Relaxed structures from a DFT study of the reaction PH2* → PH* + H* (decomposition of an adsorbed fragment; the group's H moves to a surface Si atom that is two bonds from its site, and its P atom bonds to a surface Si atom that is two bonds from its site) at the two atoms of one dimer (Si-PH2 and Si-H) on otherwise clean Si(001)-2×1, strained by −3.0% in its plane

They can include metastable forms and reference structures, such as a clean host or a free molecule. Learned potentials proposed many of the starting structures, and made any amorphous part.

A slab (H35PSi112), relaxed in r2SCAN+rVV10 with the first 64 atoms held:
148
Lattice="14.9135 0 0 0 14.9135 0 0 0 25" pbc="T T F"
H 1.864 0.753 6
H 5.593 0.753 6
H 9.321 0.753 6
H 13.049 0.753 6
H 1.864 2.975 6
H 5.593 2.975 6
H 9.321 2.975 6
H 13.049 2.975 6
H 1.864 4.482 6
H 5.593 4.482 6
H 9.321 4.482 6
H 13.049 4.482 6
H 1.864 6.704 6
H 5.593 6.704 6
H 9.321 6.704 6
H 13.049 6.704 6
H 1.864 8.21 6
H 5.593 8.21 6
H 9.321 8.21 6
H 13.049 8.21 6
H 1.864 10.432 6
H 5.593 10.432 6
H 9.321 10.432 6
H 13.049 10.432 6
H 1.864 11.938 6
H 5.593 11.938 6
H 9.321 11.938 6
H 13.049 11.938 6
H 1.864 14.16 6
H 5.593 14.16 6
H 9.321 14.16 6
H 13.049 14.16 6
Si 1.864 1.864 6.993
Si 5.593 1.864 6.993
Si 9.321 1.864 6.993
Si 13.049 1.864 6.993
Si 1.864 5.593 6.993
Si 5.593 5.593 6.993
Si 9.321 5.593 6.993
Si 13.049 5.593 6.993
Si 1.864 9.321 6.993
Si 5.593 9.321 6.993
Si 9.321 9.321 6.993
Si 13.049 9.321 6.993
Si 1.864 13.049 6.993
Si 5.593 13.049 6.993
Si 9.321 13.049 6.993
Si 13.049 13.049 6.993
Si 0 1.864 8.38
Si 3.728 1.864 8.38
Si 7.457 1.864 8.38
Si 11.185 1.864 8.38
Si 0 5.593 8.38
Si 3.728 5.593 8.38
Si 7.457 5.593 8.38
Si 11.185 5.593 8.38
Si 0 9.321 8.38
Si 3.728 9.321 8.38
Si 7.457 9.321 8.38
Si 11.185 9.321 8.38
Si 0 13.049 8.38
Si 3.728 13.049 8.38
Si 7.457 13.049 8.38
Si 11.185 13.049 8.38
Si 3.749 0 9.769
Si 7.395 0 9.771
Si 11.199 0 9.769
Si 14.851 0 9.77
Si 3.785 3.726 9.766
Si 7.441 3.728 9.766
Si 11.242 3.728 9.773
Si 14.891 3.728 9.766
Si 3.746 7.457 9.766
Si 7.4 7.457 9.764
Si 11.217 7.457 9.76
Si 14.853 7.457 9.77
Si 3.785 11.187 9.766
Si 7.441 11.186 9.767
Si 11.241 11.185 9.773
Si 14.89 11.185 9.766
Si 9.309 7.457 11.044
Si 1.841 0.001 11.065
Si 9.294 0 11.072
Si 1.884 3.728 11.063
Si 9.34 3.732 11.075
Si 1.842 7.457 11.066
Si 1.883 11.186 11.063
Si 9.34 11.181 11.076
Si 13.018 -0.001 11.245
Si 5.619 3.719 11.236
Si 13.077 3.731 11.248
Si 5.568 7.456 11.238
Si 5.618 11.194 11.236
Si 13.075 11.181 11.249
Si 5.565 0.001 11.253
Si 13.026 7.456 11.251
Si 1.864 1.866 12.429
Si 9.32 1.865 12.439
Si 1.865 5.591 12.429
Si 9.365 5.608 12.412
Si 1.863 9.323 12.429
Si 9.358 9.305 12.414
Si 1.864 13.049 12.428
Si 9.32 13.049 12.44
Si 5.597 1.867 12.685
Si 13.05 1.862 12.675
Si 5.579 5.585 12.656
Si 13.043 5.59 12.683
Si 5.575 9.328 12.655
Si 13.041 9.322 12.684
Si 5.597 13.048 12.683
Si 13.049 13.049 12.676
Si 7.556 5.628 13.909
Si 7.547 9.285 13.913
Si 0.087 1.744 13.98
Si 7.546 1.742 14
Si 3.641 1.986 13.98
Si 11.101 1.976 13.984
Si 3.642 5.47 13.979
Si 11.085 5.525 13.978
Si 0.086 5.708 13.975
Si 0.084 9.201 13.977
Si 3.64 9.446 13.978
Si 11.081 9.383 13.977
Si 3.641 12.931 13.979
Si 11.102 12.937 13.986
Si 0.088 13.165 13.978
Si 7.544 13.174 13.999
Si 2.74 0.001 14.723
Si 10.195 0 14.735
Si 0.987 3.727 14.724
Si 8.506 3.695 14.741
Si 2.745 7.457 14.717
Si 0.987 11.181 14.725
Si 8.5 11.219 14.733
Si 8.178 7.456 15.22
Si 10.572 7.454 15.188
Si 7.991 0.001 15.533
Si 3.192 3.728 15.52
Si 10.703 3.744 15.5
Si 0.544 7.454 15.509
Si 3.192 11.188 15.519
Si 10.696 11.165 15.495
Si 0.537 14.911 15.515
H 11.104 7.456 16.583
H 5.913 7.441 16.782
P 7.235 7.246 17.272
H 7.397 8.614 17.625

A slab (H35PSi112), relaxed in r2SCAN+rVV10 with the first 64 atoms held:
148
Lattice="14.9135 0 0 0 14.9135 0 0 0 25" pbc="T T F"
H 1.864 0.753 6
H 5.593 0.753 6
H 9.321 0.753 6
H 13.049 0.753 6
H 1.864 2.975 6
H 5.593 2.975 6
H 9.321 2.975 6
H 13.049 2.975 6
H 1.864 4.482 6
H 5.593 4.482 6
H 9.321 4.482 6
H 13.049 4.482 6
H 1.864 6.704 6
H 5.593 6.704 6
H 9.321 6.704 6
H 13.049 6.704 6
H 1.864 8.21 6
H 5.593 8.21 6
H 9.321 8.21 6
H 13.049 8.21 6
H 1.864 10.432 6
H 5.593 10.432 6
H 9.321 10.432 6
H 13.049 10.432 6
H 1.864 11.938 6
H 5.593 11.938 6
H 9.321 11.938 6
H 13.049 11.938 6
H 1.864 14.16 6
H 5.593 14.16 6
H 9.321 14.16 6
H 13.049 14.16 6
Si 1.864 1.864 6.993
Si 5.593 1.864 6.993
Si 9.321 1.864 6.993
Si 13.049 1.864 6.993
Si 1.864 5.593 6.993
Si 5.593 5.593 6.993
Si 9.321 5.593 6.993
Si 13.049 5.593 6.993
Si 1.864 9.321 6.993
Si 5.593 9.321 6.993
Si 9.321 9.321 6.993
Si 13.049 9.321 6.993
Si 1.864 13.049 6.993
Si 5.593 13.049 6.993
Si 9.321 13.049 6.993
Si 13.049 13.049 6.993
Si 0 1.864 8.38
Si 3.728 1.864 8.38
Si 7.457 1.864 8.38
Si 11.185 1.864 8.38
Si 0 5.593 8.38
Si 3.728 5.593 8.38
Si 7.457 5.593 8.38
Si 11.185 5.593 8.38
Si 0 9.321 8.38
Si 3.728 9.321 8.38
Si 7.457 9.321 8.38
Si 11.185 9.321 8.38
Si 0 13.049 8.38
Si 3.728 13.049 8.38
Si 7.457 13.049 8.38
Si 11.185 13.049 8.38
Si 3.791 0 9.769
Si 7.442 0 9.768
Si 11.248 0 9.771
Si 14.892 0 9.769
Si 3.751 3.728 9.766
Si 7.401 3.729 9.774
Si 11.201 3.727 9.766
Si 14.856 3.727 9.767
Si 3.789 7.457 9.769
Si 7.425 7.457 9.76
Si 11.242 7.457 9.764
Si 14.894 7.457 9.766
Si 3.75 11.186 9.765
Si 7.401 11.185 9.773
Si 11.202 11.186 9.765
Si 14.856 11.187 9.767
Si 9.334 7.457 11.045
Si 1.887 0.001 11.063
Si 9.349 -0.001 11.07
Si 1.844 3.729 11.062
Si 9.304 3.731 11.077
Si 1.886 7.458 11.065
Si 1.844 11.186 11.063
Si 9.304 11.178 11.076
Si 5.623 0.001 11.245
Si 5.566 3.732 11.248
Si 13.022 3.719 11.237
Si 13.073 7.456 11.24
Si 5.565 11.184 11.246
Si 13.022 11.194 11.237
Si 13.076 0 11.253
Si 5.615 7.458 11.251
Si 1.863 1.866 12.426
Si 9.321 1.862 12.44
Si 1.864 5.592 12.427
Si 9.286 5.608 12.414
Si 1.865 9.323 12.428
Si 9.282 9.304 12.417
Si 9.321 13.047 12.436
Si 1.865 13.05 12.427
Si 5.591 1.864 12.675
Si 13.043 1.866 12.685
Si 5.599 5.591 12.682
Si 13.062 5.584 12.658
Si 5.597 9.325 12.68
Si 13.061 9.328 12.657
Si 13.044 13.047 12.685
Si 5.591 13.05 12.675
Si 11.091 5.626 13.923
Si 11.091 9.285 13.922
Si 3.64 1.748 13.977
Si 11.095 1.739 14.001
Si 0.087 1.981 13.978
Si 7.538 1.978 13.985
Si 0.086 5.465 13.977
Si 7.561 5.529 13.97
Si 3.643 5.712 13.975
Si 3.643 9.207 13.975
Si 0.086 9.445 13.975
Si 7.554 9.385 13.972
Si 0.088 12.928 13.978
Si 7.539 12.938 13.981
Si 3.64 13.169 13.978
Si 11.095 13.173 13.997
Si 8.447 0.002 14.732
Si 2.737 3.731 14.719
Si 10.134 3.692 14.739
Si 0.978 7.455 14.712
Si 2.739 11.186 14.724
Si 10.135 11.22 14.734
Si 0.993 14.911 14.719
Si 8.044 7.457 15.197
Si 10.437 7.456 15.215
Si 3.194 0.002 15.514
Si 0.534 3.724 15.518
Si 7.937 3.749 15.496
Si 3.179 7.46 15.505
Si 0.535 11.185 15.517
Si 7.938 11.168 15.492
Si 10.65 14.912 15.533
H 11.047 7.457 16.575
H 5.917 7.386 16.942
P 7.287 7.302 17.328
H 7.395 8.703 17.561

A slab (H35PSi112), relaxed in r2SCAN+rVV10 with the first 64 atoms held:
148
Lattice="14.9135 0 0 0 14.9135 0 0 0 25" pbc="T T F"
H 1.864 0.753 6
H 5.593 0.753 6
H 9.321 0.753 6
H 13.049 0.753 6
H 1.864 2.975 6
H 5.593 2.975 6
H 9.321 2.975 6
H 13.049 2.975 6
H 1.864 4.482 6
H 5.593 4.482 6
H 9.321 4.482 6
H 13.049 4.482 6
H 1.864 6.704 6
H 5.593 6.704 6
H 9.321 6.704 6
H 13.049 6.704 6
H 1.864 8.21 6
H 5.593 8.21 6
H 9.321 8.21 6
H 13.049 8.21 6
H 1.864 10.432 6
H 5.593 10.432 6
H 9.321 10.432 6
H 13.049 10.432 6
H 1.864 11.938 6
H 5.593 11.938 6
H 9.321 11.938 6
H 13.049 11.938 6
H 1.864 14.16 6
H 5.593 14.16 6
H 9.321 14.16 6
H 13.049 14.16 6
Si 1.864 1.864 6.993
Si 5.593 1.864 6.993
Si 9.321 1.864 6.993
Si 13.049 1.864 6.993
Si 1.864 5.593 6.993
Si 5.593 5.593 6.993
Si 9.321 5.593 6.993
Si 13.049 5.593 6.993
Si 1.864 9.321 6.993
Si 5.593 9.321 6.993
Si 9.321 9.321 6.993
Si 13.049 9.321 6.993
Si 1.864 13.049 6.993
Si 5.593 13.049 6.993
Si 9.321 13.049 6.993
Si 13.049 13.049 6.993
Si 0 1.864 8.38
Si 3.728 1.864 8.38
Si 7.457 1.864 8.38
Si 11.185 1.864 8.38
Si 0 5.593 8.38
Si 3.728 5.593 8.38
Si 7.457 5.593 8.38
Si 11.185 5.593 8.38
Si 0 9.321 8.38
Si 3.728 9.321 8.38
Si 7.457 9.321 8.38
Si 11.185 9.321 8.38
Si 0 13.049 8.38
Si 3.728 13.049 8.38
Si 7.457 13.049 8.38
Si 11.185 13.049 8.38
Si 11.237 3.711 9.745
Si 11.274 7.473 9.745
Si 3.784 0.002 9.777
Si 7.435 0.003 9.777
Si 11.21 0.009 9.796
Si 14.872 0.001 9.772
Si 3.744 3.72 9.756
Si 7.404 3.726 9.759
Si 14.865 3.725 9.765
Si 3.783 7.466 9.756
Si 7.436 7.46 9.756
Si 14.907 7.459 9.764
Si 3.755 11.182 9.777
Si 7.4 11.182 9.784
Si 11.175 11.176 9.788
Si 14.846 11.186 9.77
Si 9.329 3.67 11.012
Si 9.368 7.505 11.007
Si 9.308 0.026 11.131
Si 1.85 3.729 11.067
Si 1.895 7.457 11.068
Si 9.277 11.147 11.131
Si 1.838 11.187 11.063
Si 1.871 14.911 11.061
Si 5.562 3.707 11.218
Si 13.041 3.712 11.239
Si 5.607 7.488 11.22
Si 13.091 7.464 11.235
Si 13.009 11.191 11.247
Si 5.621 0.004 11.261
Si 13.053 0.007 11.264
Si 5.573 11.176 11.272
Si 9.483 5.589 12.22
Si 1.844 1.86 12.423
Si 1.907 5.592 12.433
Si 1.853 9.323 12.428
Si 1.853 13.05 12.429
Si 9.281 1.908 12.515
Si 9.241 9.26 12.507
Si 9.302 13.042 12.457
Si 5.566 5.597 12.579
Si 13.113 5.591 12.639
Si 5.587 1.875 12.697
Si 13.014 1.869 12.707
Si 5.608 9.31 12.72
Si 13.048 9.323 12.672
Si 13.029 13.048 12.691
Si 5.587 13.052 12.692
Si 7.658 5.61 13.552
Si 11.137 5.589 13.861
Si 3.62 1.744 13.966
Si 11.048 1.823 14.023
Si 0.073 1.988 13.98
Si 0.124 5.475 13.969
Si 3.686 5.717 13.991
Si 3.63 9.21 13.974
Si 11.085 9.269 13.965
Si 0.08 9.444 13.985
Si 0.076 12.934 13.981
Si 7.533 12.944 14.011
Si 3.628 13.175 13.982
Si 11.078 13.163 14.009
Si 7.481 2.008 14.104
Si 7.515 9.296 14.128
Si 0.976 0.005 14.727
Si 2.756 3.739 14.718
Si 0.999 7.463 14.721
Si 2.732 11.191 14.729
Si 8.449 0.012 14.798
Si 10.134 11.205 14.773
Si 10.525 3.78 15.183
Si 8.147 4.042 15.168
Si 8.09 7.205 15.158
Si 10.474 7.382 15.188
Si 3.181 0.008 15.518
Si 10.658 0.022 15.51
Si 0.554 3.734 15.513
Si 3.203 7.468 15.516
Si 0.528 11.19 15.519
Si 7.94 11.168 15.533
H 6.097 5.597 16.345
H 11.083 3.873 16.564
H 11.064 7.339 16.556
P 7.449 5.609 16.809

A slab (H35PSi112), relaxed in r2SCAN+rVV10 with the first 64 atoms held:
148
Lattice="14.9135 0 0 0 14.9135 0 0 0 25" pbc="T T F"
H 1.864 0.753 6
H 5.593 0.753 6
H 9.321 0.753 6
H 13.049 0.753 6
H 1.864 2.975 6
H 5.593 2.975 6
H 9.321 2.975 6
H 13.049 2.975 6
H 1.864 4.482 6
H 5.593 4.482 6
H 9.321 4.482 6
H 13.049 4.482 6
H 1.864 6.704 6
H 5.593 6.704 6
H 9.321 6.704 6
H 13.049 6.704 6
H 1.864 8.21 6
H 5.593 8.21 6
H 9.321 8.21 6
H 13.049 8.21 6
H 1.864 10.432 6
H 5.593 10.432 6
H 9.321 10.432 6
H 13.049 10.432 6
H 1.864 11.938 6
H 5.593 11.938 6
H 9.321 11.938 6
H 13.049 11.938 6
H 1.864 14.16 6
H 5.593 14.16 6
H 9.321 14.16 6
H 13.049 14.16 6
Si 1.864 1.864 6.993
Si 5.593 1.864 6.993
Si 9.321 1.864 6.993
Si 13.049 1.864 6.993
Si 1.864 5.593 6.993
Si 5.593 5.593 6.993
Si 9.321 5.593 6.993
Si 13.049 5.593 6.993
Si 1.864 9.321 6.993
Si 5.593 9.321 6.993
Si 9.321 9.321 6.993
Si 13.049 9.321 6.993
Si 1.864 13.049 6.993
Si 5.593 13.049 6.993
Si 9.321 13.049 6.993
Si 13.049 13.049 6.993
Si 0 1.864 8.38
Si 3.728 1.864 8.38
Si 7.457 1.864 8.38
Si 11.185 1.864 8.38
Si 0 5.593 8.38
Si 3.728 5.593 8.38
Si 7.457 5.593 8.38
Si 11.185 5.593 8.38
Si 0 9.321 8.38
Si 3.728 9.321 8.38
Si 7.457 9.321 8.38
Si 11.185 9.321 8.38
Si 0 13.049 8.38
Si 3.728 13.049 8.38
Si 7.457 13.049 8.38
Si 11.185 13.049 8.38
Si 11.266 7.476 9.75
Si 3.785 0.007 9.772
Si 11.207 0.007 9.803
Si 14.874 0.005 9.77
Si 3.741 3.72 9.761
Si 7.4 3.726 9.76
Si 11.232 3.709 9.75
Si 14.86 3.726 9.767
Si 3.777 7.464 9.752
Si 7.434 7.462 9.757
Si 14.902 7.455 9.762
Si 3.755 11.182 9.772
Si 7.401 11.183 9.778
Si 11.184 11.176 9.78
Si 14.852 11.187 9.764
Si 7.449 14.909 9.79
Si 9.321 3.663 11.014
Si 9.362 7.479 11.019
Si 1.873 0.006 11.057
Si 1.844 3.73 11.071
Si 1.89 7.451 11.065
Si 9.283 11.136 11.114
Si 1.842 11.187 11.059
Si 9.32 0.021 11.169
Si 5.561 3.71 11.224
Si 13.04 3.72 11.245
Si 13.087 7.438 11.233
Si 5.599 7.471 11.211
Si 13.018 11.191 11.237
Si 5.619 0.03 11.251
Si 13.057 0.037 11.261
Si 5.575 11.177 11.263
Si 9.511 5.571 12.238
Si 1.846 1.862 12.43
Si 1.902 5.594 12.441
Si 1.848 9.322 12.417
Si 1.856 13.053 12.416
Si 9.295 1.912 12.543
Si 9.231 9.264 12.496
Si 9.316 12.996 12.481
Si 5.581 5.594 12.593
Si 13.071 9.31 12.639
Si 5.609 1.887 12.715
Si 12.994 1.888 12.725
Si 13.073 5.584 12.669
Si 5.574 9.3 12.693
Si 5.549 13.07 12.658
Si 13.066 13.065 12.657
Si 7.679 5.588 13.556
Si 11.112 5.467 13.926
Si 11.11 9.221 13.91
Si 3.629 1.753 13.964
Si 0.066 1.998 13.983
Si 0.107 5.471 13.971
Si 3.69 5.718 13.99
Si 3.615 9.205 13.971
Si 0.083 9.436 13.976
Si 0.091 12.944 13.971
Si 7.49 13.064 13.961
Si 3.617 13.186 13.982
Si 11.152 13.214 14.005
Si 11.042 1.989 14.063
Si 7.495 2.085 14.144
Si 7.471 9.204 14.091
Si 0.979 0.021 14.723
Si 2.757 3.743 14.721
Si 0.994 7.452 14.72
Si 2.723 11.194 14.714
Si 8.464 0.09 14.802
Si 10.378 11.212 14.75
Si 8.299 4.073 15.198
Si 8.115 7.176 15.167
Si 10.499 7.346 15.169
Si 8.054 11.179 15.221
Si 10.677 0.092 15.442
Si 3.183 0.019 15.519
Si 0.555 3.738 15.516
Si 10.684 3.807 15.537
Si 3.199 7.466 15.517
Si 0.52 11.192 15.506
H 6.109 5.581 16.261
H 11.081 7.383 16.542
H 7.732 11.235 16.674
P 7.432 5.614 16.805

A slab (H35PSi112), relaxed in r2SCAN+rVV10 with the first 64 atoms held:
148
Lattice="14.9135 0 0 0 14.9135 0 0 0 25" pbc="T T F"
H 1.864 0.753 6
H 5.593 0.753 6
H 9.321 0.753 6
H 13.049 0.753 6
H 1.864 2.975 6
H 5.593 2.975 6
H 9.321 2.975 6
H 13.049 2.975 6
H 1.864 4.482 6
H 5.593 4.482 6
H 9.321 4.482 6
H 13.049 4.482 6
H 1.864 6.704 6
H 5.593 6.704 6
H 9.321 6.704 6
H 13.049 6.704 6
H 1.864 8.21 6
H 5.593 8.21 6
H 9.321 8.21 6
H 13.049 8.21 6
H 1.864 10.432 6
H 5.593 10.432 6
H 9.321 10.432 6
H 13.049 10.432 6
H 1.864 11.938 6
H 5.593 11.938 6
H 9.321 11.938 6
H 13.049 11.938 6
H 1.864 14.16 6
H 5.593 14.16 6
H 9.321 14.16 6
H 13.049 14.16 6
Si 1.864 1.864 6.993
Si 5.593 1.864 6.993
Si 9.321 1.864 6.993
Si 13.049 1.864 6.993
Si 1.864 5.593 6.993
Si 5.593 5.593 6.993
Si 9.321 5.593 6.993
Si 13.049 5.593 6.993
Si 1.864 9.321 6.993
Si 5.593 9.321 6.993
Si 9.321 9.321 6.993
Si 13.049 9.321 6.993
Si 1.864 13.049 6.993
Si 5.593 13.049 6.993
Si 9.321 13.049 6.993
Si 13.049 13.049 6.993
Si 0 1.864 8.38
Si 3.728 1.864 8.38
Si 7.457 1.864 8.38
Si 11.185 1.864 8.38
Si 0 5.593 8.38
Si 3.728 5.593 8.38
Si 7.457 5.593 8.38
Si 11.185 5.593 8.38
Si 0 9.321 8.38
Si 3.728 9.321 8.38
Si 7.457 9.321 8.38
Si 11.185 9.321 8.38
Si 0 13.049 8.38
Si 3.728 13.049 8.38
Si 7.457 13.049 8.38
Si 11.185 13.049 8.38
Si 3.767 7.451 9.747
Si 11.258 11.202 9.741
Si 7.423 -0.001 9.783
Si 3.757 3.73 9.774
Si 7.401 3.732 9.774
Si 11.188 3.736 9.781
Si 14.855 3.73 9.762
Si 11.265 7.436 9.753
Si 7.432 7.451 9.754
Si 14.892 7.456 9.767
Si 3.764 11.194 9.763
Si 7.43 11.194 9.774
Si 14.882 11.186 9.762
Si 3.773 14.906 9.771
Si 11.179 14.911 9.812
Si 14.864 14.908 9.77
Si 9.355 7.433 11.018
Si 9.369 11.264 11.024
Si 1.842 3.727 11.06
Si 9.28 3.774 11.107
Si 1.884 7.461 11.065
Si 1.864 11.182 11.067
Si 1.863 14.909 11.058
Si 13.026 3.731 11.235
Si 5.59 7.452 11.195
Si 13.079 7.46 11.248
Si 5.583 11.213 11.233
Si 13.064 11.182 11.233
Si 9.272 14.887 11.174
Si 5.581 3.728 11.263
Si 5.599 14.877 11.254
Si 13.038 14.882 11.256
Si 9.516 9.343 12.229
Si 1.851 1.861 12.417
Si 1.849 5.592 12.42
Si 1.907 9.321 12.438
Si 1.857 13.05 12.427
Si 9.287 1.918 12.476
Si 9.281 5.64 12.493
Si 13.07 1.853 12.646
Si 5.586 9.319 12.587
Si 9.275 13.01 12.569
Si 5.554 1.839 12.661
Si 5.562 5.62 12.665
Si 13.052 5.592 12.672
Si 13.08 9.327 12.667
Si 5.625 13.03 12.736
Si 13.027 13.018 12.699
Si 7.683 9.345 13.548
Si 11.124 1.849 13.937
Si 11.114 9.412 13.916
Si 3.616 1.728 13.975
Si 7.461 1.689 14.013
Si 0.085 1.969 13.972
Si 0.083 5.47 13.98
Si 11.09 5.613 13.963
Si 3.62 5.717 13.971
Si 7.459 5.768 14.045
Si 3.695 9.202 13.986
Si 0.115 9.436 13.967
Si 0.082 12.904 13.98
Si 3.636 13.168 13.967
Si 11.11 12.821 14.062
Si 7.529 12.936 14.151
Si 2.739 3.724 14.713
Si 0.999 7.453 14.719
Si 2.762 11.177 14.719
Si 10.208 14.802 14.746
Si 0.973 14.892 14.718
Si 8.194 3.708 14.786
Si 10.533 3.712 15.197
Si 10.538 7.534 15.165
Si 8.159 7.765 15.158
Si 8.228 10.885 15.184
Si 0.536 3.718 15.506
Si 3.204 7.456 15.515
Si 10.629 11.054 15.532
Si 0.56 11.166 15.518
Si 8.004 14.84 15.483
Si 3.174 14.901 15.517
H 6.102 9.297 16.263
H 11.096 7.555 16.548
H 10.907 3.72 16.638
P 7.43 9.302 16.795

A slab (H35PSi112), relaxed in r2SCAN+rVV10 with the first 64 atoms held:
148
Lattice="14.9135 0 0 0 14.9135 0 0 0 25" pbc="T T F"
H 1.864 0.753 6
H 5.593 0.753 6
H 9.321 0.753 6
H 13.049 0.753 6
H 1.864 2.975 6
H 5.593 2.975 6
H 9.321 2.975 6
H 13.049 2.975 6
H 1.864 4.482 6
H 5.593 4.482 6
H 9.321 4.482 6
H 13.049 4.482 6
H 1.864 6.704 6
H 5.593 6.704 6
H 9.321 6.704 6
H 13.049 6.704 6
H 1.864 8.21 6
H 5.593 8.21 6
H 9.321 8.21 6
H 13.049 8.21 6
H 1.864 10.432 6
H 5.593 10.432 6
H 9.321 10.432 6
H 13.049 10.432 6
H 1.864 11.938 6
H 5.593 11.938 6
H 9.321 11.938 6
H 13.049 11.938 6
H 1.864 14.16 6
H 5.593 14.16 6
H 9.321 14.16 6
H 13.049 14.16 6
Si 1.864 1.864 6.993
Si 5.593 1.864 6.993
Si 9.321 1.864 6.993
Si 13.049 1.864 6.993
Si 1.864 5.593 6.993
Si 5.593 5.593 6.993
Si 9.321 5.593 6.993
Si 13.049 5.593 6.993
Si 1.864 9.321 6.993
Si 5.593 9.321 6.993
Si 9.321 9.321 6.993
Si 13.049 9.321 6.993
Si 1.864 13.049 6.993
Si 5.593 13.049 6.993
Si 9.321 13.049 6.993
Si 13.049 13.049 6.993
Si 0 1.864 8.38
Si 3.728 1.864 8.38
Si 7.457 1.864 8.38
Si 11.185 1.864 8.38
Si 0 5.593 8.38
Si 3.728 5.593 8.38
Si 7.457 5.593 8.38
Si 11.185 5.593 8.38
Si 0 9.321 8.38
Si 3.728 9.321 8.38
Si 7.457 9.321 8.38
Si 11.185 9.321 8.38
Si 0 13.049 8.38
Si 3.728 13.049 8.38
Si 7.457 13.049 8.38
Si 11.185 13.049 8.38
Si 11.238 3.709 9.741
Si 7.42 7.462 9.748
Si 3.79 0.002 9.771
Si 7.46 0.014 9.798
Si 11.214 0.011 9.804
Si 3.748 3.72 9.752
Si 7.401 3.723 9.758
Si 14.874 3.721 9.759
Si 3.77 7.466 9.752
Si 11.257 7.474 9.751
Si 14.896 7.461 9.761
Si 3.752 11.181 9.782
Si 7.403 11.182 9.781
Si 11.184 11.177 9.789
Si 14.843 11.184 9.772
Si 14.879 14.91 9.771
Si 9.331 3.687 11.009
Si 9.341 7.567 11.004
Si 1.856 3.73 11.063
Si 1.883 7.458 11.065
Si 1.833 11.186 11.067
Si 9.279 11.166 11.12
Si 1.879 14.903 11.058
Si 9.337 0.04 11.182
Si 5.561 3.707 11.22
Si 13.047 3.699 11.223
Si 5.592 7.496 11.208
Si 13.082 7.481 11.233
Si 5.577 11.171 11.269
Si 13.016 11.174 11.257
Si 5.624 14.908 11.253
Si 13.061 14.878 11.265
Si 9.429 5.629 12.174
Si 1.856 1.858 12.409
Si 1.895 5.592 12.429
Si 1.845 9.32 12.43
Si 1.857 13.049 12.438
Si 9.28 9.301 12.53
Si 9.357 13.037 12.473
Si 9.284 1.977 12.582
Si 5.535 5.606 12.566
Si 13.138 5.582 12.597
Si 13.064 1.844 12.675
Si 5.572 1.864 12.688
Si 5.611 9.306 12.72
Si 13.003 9.314 12.702
Si 5.591 13.046 12.685
Si 13.007 13.021 12.718
Si 7.621 5.619 13.539
Si 11.144 5.621 13.763
Si 3.616 1.74 13.968
Si 0.101 1.968 13.973
Si 0.117 5.466 13.97
Si 3.669 5.722 13.991
Si 3.629 9.207 13.966
Si 0.062 9.435 13.977
Si 11.055 9.377 14.024
Si 0.07 12.914 13.986
Si 7.551 12.95 13.973
Si 11.063 12.894 14.044
Si 3.639 13.171 13.984
Si 11.169 1.69 14.074
Si 7.442 1.976 14.125
Si 7.522 9.26 14.119
Si 2.746 3.737 14.71
Si 10.342 3.703 14.711
Si 0.987 7.462 14.718
Si 2.736 11.187 14.725
Si 0.985 14.889 14.725
Si 8.447 14.909 14.796
Si 8.138 7.184 15.147
Si 10.518 7.386 15.15
Si 8.046 4.027 15.151
Si 8.278 11.146 15.312
Si 10.658 14.782 15.414
Si 3.189 0.003 15.521
Si 0.545 3.72 15.51
Si 3.193 7.471 15.515
Si 0.534 11.172 15.515
Si 10.692 11.125 15.566
H 6.164 5.598 16.448
H 11.09 7.242 16.521
H 7.548 11.249 16.612
P 7.542 5.611 16.831
